Relaxed point defects in Ba2YSbO6 (Fm-3m)

Each is one defect in a periodic cell, named by the atoms that it adds and removes. Nearby atoms may have rearranged, and its site needn't be the most stable one. Unless it was free, the lattice is the bulk crystal's, which may come from another functional.

One interstitial H atom (Ba12HO36Sb6Y6, charge +1), loosely relaxed in r2SCAN:
61
Lattice="8.434 4.217 -4.217 4.217 -8.434 -4.217 -4.217 -4.217 -8.434" pbc="T T T"
Ba 6.315 -6.307 -14.743
O 1.996 -8.514 -12.663
Y 4.216 -8.427 -12.65
O 4.077 -6.192 -12.658
O 6.214 -4.386 -12.68
Sb 4.241 -4.193 -12.654
O 6.44 -8.34 -12.622
O 8.539 -6.436 -12.647
Y 8.412 -4.197 -12.65
O 4.457 -2.194 -12.639
O 0.011 -8.425 -10.665
O 4.255 -4.206 -10.659
Ba 2.141 -6.345 -10.568
Ba 6.329 -6.343 -10.551
Ba 2.091 -10.508 -10.508
Ba 2.117 -2.1 -10.534
O 4.205 -8.441 -10.424
O 0.005 -4.209 -10.41
O 8.394 -4.199 -10.419
Ba 6.306 -2.185 -10.402
O 4.183 0.01 -10.431
O 10.399 -4.341 -8.465
O 6.205 -0.094 -8.471
Sb 4.213 -8.429 -8.432
O 2.214 -8.323 -8.432
O 4.321 -6.445 -8.437
O -0.26 -6.158 -8.432
O 8.312 -6.208 -8.438
H -2.018 -5.138 -8.427
O 2.034 -4.363 -8.446
O -2.006 -4.157 -8.434
Sb 0.104 -4.206 -8.437
Y 4.229 -4.227 -8.424
Sb 8.42 -4.225 -8.426
Y 12.533 -4.206 -8.434
O 6.437 -4.122 -8.385
O 0.06 -2.243 -8.441
O 8.523 -2.235 -8.422
O 4.122 -1.992 -8.443
Sb 4.213 0.004 -8.435
Y 8.424 -0.012 -8.448
O 0.016 -4.205 -6.467
O 4.214 -8.43 -6.438
Ba 6.314 -6.309 -6.357
O 8.465 -4.233 -6.439
O 4.25 -0.005 -6.442
Ba 6.307 2.093 -6.356
Ba 2.118 -6.323 -6.311
Ba 2.137 -2.074 -6.32
Ba 6.323 -2.101 -6.311
O 4.207 -4.23 -6.208
O 8.416 0.029 -6.216
O 4.157 -6.222 -4.215
O 2.228 -4.154 -4.218
Sb 4.228 -4.227 -4.224
O 4.296 -2.226 -4.223
O -0.091 -1.992 -4.221
O 1.993 -0.102 -4.216
Y 4.227 0.011 -4.218
O 6.467 0.179 -4.191
Ba 2.093 -2.185 -2.249

One interstitial H atom (Ba12HO36Sb6Y6, atomic moments summing to 1 μB), loosely relaxed in r2SCAN:
61
Lattice="8.434 4.217 -4.217 4.217 -8.434 -4.217 -4.217 -4.217 -8.434" pbc="T T T"
Ba 6.316 -6.311 -14.737
O 1.998 -8.594 -12.682
Y 4.228 -8.405 -12.654
O 8.582 -6.444 -12.668
O 4.055 -6.188 -12.658
O 6.198 -4.404 -12.688
Sb 4.224 -4.204 -12.652
Y 8.413 -4.209 -12.651
O 6.449 -8.256 -12.611
O 4.389 -2.216 -12.648
O 0.055 -8.445 -10.665
O 4.257 -4.207 -10.661
Ba 2.12 -6.332 -10.588
Ba 6.321 -6.328 -10.552
Ba 2.109 -2.115 -10.554
Ba 2.111 -10.551 -10.524
O 0.05 -4.196 -10.52
Ba 6.307 -2.156 -10.454
O 4.175 -8.415 -10.418
O 8.374 -4.208 -10.42
O 4.14 -0.006 -10.43
O 8.268 -6.207 -8.45
O 2.108 -4.493 -8.481
O 10.354 -4.373 -8.474
O 6.201 -0.132 -8.485
Sb 4.209 -8.426 -8.43
O 2.215 -8.262 -8.41
O 4.395 -6.451 -8.419
O -0.387 -6.249 -8.434
H -1.932 -5.014 -8.421
Sb 0.177 -4.178 -8.433
Y 4.25 -4.231 -8.422
Sb 8.395 -4.224 -8.429
Y 12.476 -4.227 -8.438
O -2.214 -4.094 -8.38
O 6.431 -4.082 -8.385
O 8.54 -2.237 -8.415
O 0.304 -2.121 -8.426
O 4.077 -1.989 -8.432
Sb 4.208 0.006 -8.446
Y 8.431 -0.005 -8.42
O 4.26 0.001 -6.463
O 4.215 -8.441 -6.441
O 0.165 -4.206 -6.351
O 8.452 -4.225 -6.445
Ba 6.3 2.098 -6.367
Ba 6.338 -6.358 -6.326
Ba 2.104 -6.318 -6.304
Ba 2.128 -2.089 -6.294
Ba 6.326 -2.105 -6.311
O 4.19 -4.232 -6.202
O 8.413 0.02 -6.204
O 4.084 -6.225 -4.215
Sb 4.227 -4.235 -4.218
O 2.24 -4.115 -4.157
O 4.351 -2.243 -4.234
O -0.15 -1.979 -4.213
O 1.987 -0.148 -4.243
Y 4.227 0.003 -4.242
O 6.456 0.163 -4.22
Ba 2.102 -2.148 -2.207

One interstitial H atom (Ba26HO78Sb13Y13, charge -1), relaxed in r2SCAN:
131
Lattice="12.651 0 -4.217 4.217 -12.651 0 0 4.217 -12.651" pbc="T T T"
O 12.652 -8.419 -14.881
O 12.659 -0.005 -14.878
Ba 10.553 -6.327 -14.757
Ba 14.74 -6.314 -14.771
Ba 10.559 -2.105 -14.761
Ba 10.541 2.105 -14.755
O 12.65 -4.221 -14.648
O 8.444 -0.001 -14.648
O 6.45 -8.451 -12.664
Sb 8.442 -8.44 -12.659
O 10.425 -8.438 -12.656
Y 12.653 -8.448 -12.651
O 8.455 -6.445 -12.665
O 4.229 -6.216 -12.682
O 12.679 -6.214 -12.651
Sb 4.232 -4.225 -12.655
O 6.225 -4.221 -12.691
Y 8.455 -4.21 -12.65
O 10.681 -4.23 -12.65
Sb 12.679 -4.216 -12.653
O 14.66 -4.161 -12.659
O 12.638 -2.221 -12.659
O 8.453 -1.99 -12.666
O 2 -0.002 -12.656
Y 4.219 -0.003 -12.652
O 6.439 -0.022 -12.671
Sb 8.431 0 -12.657
O 10.425 0.024 -12.655
Y 12.66 0.003 -12.652
O 8.366 1.98 -12.659
O 4.227 2.222 -12.654
O 12.723 2.21 -12.65
O 14.825 -8.724 -12.648
O 4.223 -2.232 -12.647
O 8.434 -8.433 -10.663
O 4.265 -4.249 -10.668
O 12.664 -4.217 -10.659
O 8.435 0.005 -10.666
Ba 6.368 -6.363 -10.626
Ba 6.322 -2.086 -10.552
Ba 10.546 -6.309 -10.531
Ba 14.741 -6.314 -10.536
Ba 2.153 -2.145 -10.495
Ba 10.564 -2.101 -10.54
Ba 2.098 2.106 -10.526
Ba 6.317 2.114 -10.535
Ba 10.541 2.105 -10.546
O 4.196 -8.452 -10.434
O 12.63 -8.424 -10.421
O 8.454 -4.188 -10.434
O 4.224 0.013 -10.43
O 12.662 0.001 -10.426
O 12.631 -10.415 -8.436
Sb 4.155 -8.442 -8.435
O 6.163 -8.404 -8.437
Y 8.398 -8.398 -8.435
O 10.641 -8.412 -8.427
Sb 12.641 -8.429 -8.432
O 14.637 -8.444 -8.428
O 3.656 -6.537 -8.438
O 12.654 -6.441 -8.416
O 8.41 -6.158 -8.443
H 5.795 -5.793 -8.438
Y 4.354 -4.345 -8.436
O 10.452 -4.284 -8.444
Y 12.659 -4.212 -8.435
Sb 8.452 -4.15 -8.436
O 6.546 -3.655 -8.431
O 8.731 -2.169 -8.431
O 4.181 -1.993 -8.435
O 12.642 -1.986 -8.43
O 2.23 0.011 -8.433
Sb 4.223 -0.009 -8.437
O 6.22 -0.005 -8.44
Y 8.455 0.004 -8.437
Sb 12.667 0.007 -8.436
O 10.684 0.072 -8.425
O 4.219 2 -8.436
O 4.2 -8.445 -6.437
O 12.651 -8.436 -6.442
O 8.467 -4.2 -6.438
Ba 2.155 -2.144 -6.378
O 4.23 0.014 -6.444
O 12.67 -0.003 -6.443
Ba 6.317 -10.541 -6.344
Ba 10.54 -10.533 -6.337
Ba 14.767 -10.541 -6.328
Ba 10.546 -6.305 -6.343
Ba 14.766 -6.327 -6.324
Ba 6.324 -2.081 -6.321
Ba 10.558 -2.098 -6.333
O 8.433 -8.428 -6.206
Ba 6.37 -6.358 -6.247
O 4.254 -4.253 -6.205
O 12.667 -4.213 -6.209
O 8.428 0.007 -6.21
O 4.261 -10.653 -4.212
O 12.646 -10.654 -4.235
O 8.446 -10.425 -4.215
Y 4.214 -8.436 -4.22
O 6.453 -8.442 -4.197
Sb 8.448 -8.436 -4.211
O 10.435 -8.439 -4.223
Y 12.659 -8.43 -4.22
O 14.889 -8.437 -4.208
O 8.459 -6.442 -4.205
O 4.227 -6.214 -4.186
O 12.658 -6.21 -4.226
O 2.239 -4.216 -4.224
Sb 4.231 -4.223 -4.218
O 6.222 -4.221 -4.191
Y 8.447 -4.207 -4.221
O 10.672 -4.221 -4.22
Sb 12.662 -4.22 -4.216
O 4.228 -2.23 -4.232
O 12.667 -2.229 -4.215
O 8.436 -1.984 -4.208
O 2.004 -0.006 -4.217
Y 4.222 0.001 -4.223
O 6.445 0.016 -4.205
Sb 8.435 0.007 -4.22
O 10.426 0.002 -4.235
Y 12.65 -0.005 -4.217
O 8.458 -8.436 -2.224
O 4.216 -4.207 -2.226
Ba 6.333 -10.541 -2.118
Ba 6.334 -6.327 -2.103
Ba 2.116 -2.108 -2.113
Ba 6.331 -2.113 -2.108
O 4.209 -8.432 -1.994
O 4.221 -0.008 -1.998
